Relaxed structures: R3c ZnSnO3(11-20) on P42/mnm NiF2(100)

1 cell of ZnSnO3(11-20) on 3 of NiF2(100), with [1-10-1] along [01-1]; the film is strained by +0.5% and −1.0% in the plane and +0.2% along its normal. The learned potential PET-MAD placed the film on the substrate, for up to three pairs of terminations. DFT then relaxed up to 6 Å on each side of the interface, with the rest of the substrate held and the rest of the film rigid, and the same atoms of each slab alone.

The interface (48 F, 24 Ni, 42 O, 14 Sn and 14 Zn atoms), relaxed in r2SCAN+rVV10:
142
Lattice="3.0578 4.6184 0 -6.1155 4.6184 0 0 0 50.4" pbc="T T F"
F -0.001 1.661 6.914
F -3.059 6.28 6.914
F -0.001 6.279 6.914
Ni -1.53 2.248 7.89
Ni -4.587 6.866 7.89
Ni -1.53 6.866 7.89
F -3.059 3.317 8.741
F -0.001 3.317 8.741
F -3.059 7.935 8.741
F -4.588 5.562 9.331
F -1.53 5.562 9.331
F 1.528 5.562 9.331
Ni -0.001 0.002 10.211
Ni -3.059 4.62 10.211
Ni -0.001 4.62 10.211
F -4.588 3.695 11.097
F -1.53 3.695 11.097
F 1.528 3.695 11.097
F 0 1.394 11.606
F -3.057 6.013 11.606
F 0 6.013 11.606
Ni -1.529 2.309 12.499
Ni 1.529 2.309 12.499
Ni -1.529 6.928 12.499
F -3.058 3.22 13.41
F 0 3.22 13.41
F -3.058 7.839 13.41
F -4.587 5.529 13.897
F -1.529 5.529 13.897
F 1.529 5.529 13.897
Ni 0 0 14.808
Ni -3.058 4.618 14.808
Ni 0 4.618 14.808
F -4.587 3.707 15.719
F -1.529 3.707 15.719
F 1.529 3.707 15.719
F 0 1.398 16.207
F -3.058 6.017 16.207
F 0 6.017 16.207
Ni -1.529 2.309 17.118
Ni 1.529 2.309 17.118
Ni -1.529 6.928 17.118
F -3.058 3.22 18.029
F 0 3.22 18.029
F -3.058 7.839 18.029
F -4.587 5.529 18.516
F -1.529 5.529 18.516
F 1.529 5.529 18.516
Ni 0 0 19.427
Ni -3.058 4.618 19.427
Ni 0 4.618 19.427
F -4.589 3.701 20.31
F -1.529 3.698 20.314
F 1.532 3.69 20.317
F 0 1.383 20.844
F -3.063 6.002 20.844
F 0.01 6.012 20.83
Ni -1.524 2.328 21.731
Ni 1.525 2.313 21.739
Ni -1.525 6.944 21.71
F -3.065 3.282 22.579
F 0.007 3.303 22.57
F -3.052 7.887 22.595
F -4.608 5.561 23.195
F -1.511 5.605 23.152
F 1.536 5.57 23.163
Ni -3.027 4.626 24.038
Ni 3.044 4.605 24.044
Ni -0.011 4.665 24.035
F -1.494 3.557 24.762
F -4.562 3.532 24.948
F 1.457 3.492 24.865
O -2.994 5.781 25.581
O -0.207 0.997 25.754
O 0.104 5.673 25.806
Zn -1.505 2.63 26.478
Zn -4.579 5.503 26.546
Sn -1.543 6.67 26.573
Sn 1.552 4.386 26.746
O -3.189 3.318 27.38
O -2.993 7.927 27.397
O 0.061 3.29 27.551
O 1.535 5.7 28.293
O -1.711 5.666 28.366
O -4.521 5.661 28.49
Sn -0.009 2.051 29.247
Sn -3.077 4.311 29.162
Zn -0.076 5.097 29.273
Zn -3.054 7.334 29.27
O -1.414 3.414 29.976
O 1.359 3.386 30.076
O -1.46 7.992 30.26
O -3.001 5.691 30.81
O -0.163 1.082 31.021
O 0.118 5.707 31.115
Zn -1.532 2.759 31.866
Sn 1.53 4.344 31.867
Zn -4.589 5.07 31.868
Sn -1.529 6.653 31.866
O -2.94 8.016 32.619
O -3.223 3.391 32.712
O 0.054 3.382 32.899
O 1.581 5.695 33.47
O -1.692 5.701 33.66
O -4.468 5.707 33.754
Sn 0 2.035 34.505
Sn -3.057 4.344 34.506
Zn -0.002 5.07 34.508
Zn -3.061 7.378 34.505
O -1.411 3.397 35.258
O 1.363 3.391 35.351
O -1.475 8.001 35.538
O -3.005 5.695 36.109
O -0.163 1.082 36.299
O 0.118 5.707 36.393
Zn -1.532 2.759 37.144
Sn 1.53 4.344 37.145
Zn -4.589 5.07 37.147
Sn -1.529 6.653 37.144
O -2.94 8.016 37.897
O -3.223 3.391 37.99
O 0.054 3.382 38.178
O 1.58 5.696 38.755
O -1.692 5.694 38.946
O -4.465 5.719 39.048
Zn -3.097 7.357 39.725
Sn -0.031 2.01 39.839
Sn -3.04 4.351 39.781
Zn 0.002 5.03 39.778
O -1.426 3.384 40.565
O 1.363 3.376 40.553
O -1.507 8.019 40.681
O -2.992 5.69 41.492
O -0.163 1.063 41.676
O 0.075 5.605 41.682
Sn -1.448 6.781 42.302
Sn 1.554 4.235 42.373
Zn -4.558 4.95 42.481
Zn -1.421 3.191 42.612
O -2.825 8.099 43.13
O -3.222 3.409 43.182
O 0.215 3.387 43.485

The strained slab of R3c ZnSnO3(11-20) alone (42 O, 14 Sn and 14 Zn atoms), relaxed in r2SCAN+rVV10:
70
Lattice="3.0578 4.6184 0 -6.1155 4.6184 0 0 0 32" pbc="T T F"
O -2.863 5.739 7.016
O -0.177 1.104 7.328
O 0.212 5.768 7.39
Zn -4.491 5.531 7.901
Zn -1.505 2.62 8.048
Sn -1.51 6.551 8.134
Sn 1.605 4.475 8.217
O -3.223 3.379 8.825
O -2.99 7.919 8.831
O 0.072 3.379 9.027
O 1.553 5.706 9.834
O -4.493 5.692 9.946
O -1.699 5.677 9.939
Sn 0.018 2.048 10.734
Sn -3.095 4.321 10.664
Zn -3.063 7.343 10.733
Zn -0.049 5.052 10.786
O -1.416 3.408 11.457
O 1.363 3.391 11.569
O -1.478 7.997 11.745
O -3.01 5.691 12.319
O -0.163 1.088 12.519
O 0.118 5.713 12.612
Zn -1.532 2.765 13.363
Sn 1.53 4.35 13.365
Zn -4.589 5.076 13.366
Sn -1.529 6.66 13.363
O -2.94 8.022 14.117
O -3.223 3.397 14.209
O 0.054 3.388 14.397
O 1.581 5.702 14.967
O -1.692 5.707 15.158
O -4.468 5.713 15.252
Sn 0 2.041 16.002
Sn -3.057 4.35 16.004
Zn -0.002 5.076 16.005
Zn -3.061 7.384 16.002
O -1.411 3.403 16.756
O 1.363 3.397 16.849
O -1.475 8.007 17.036
O -3.005 5.702 17.606
O -0.163 1.088 17.797
O 0.118 5.713 17.891
Zn -1.532 2.765 18.641
Sn 1.53 4.35 18.643
Zn -4.589 5.076 18.644
Sn -1.529 6.66 18.641
O -2.94 8.022 19.395
O -3.223 3.397 19.488
O 0.054 3.388 19.675
O 1.58 5.702 20.253
O -1.693 5.7 20.443
O -4.465 5.725 20.546
Zn -3.097 7.363 21.222
Sn -0.031 2.016 21.337
Sn -3.04 4.357 21.279
Zn 0.002 5.036 21.275
O -1.426 3.39 22.062
O 1.363 3.382 22.051
O -1.507 8.025 22.179
O -2.992 5.696 22.989
O -0.163 1.069 23.174
O 0.075 5.611 23.18
Sn -1.449 6.787 23.799
Sn 1.554 4.242 23.87
Zn -4.558 4.956 23.979
Zn -1.421 3.197 24.109
O -2.826 8.105 24.628
O -3.222 3.415 24.68
O 0.215 3.393 24.982
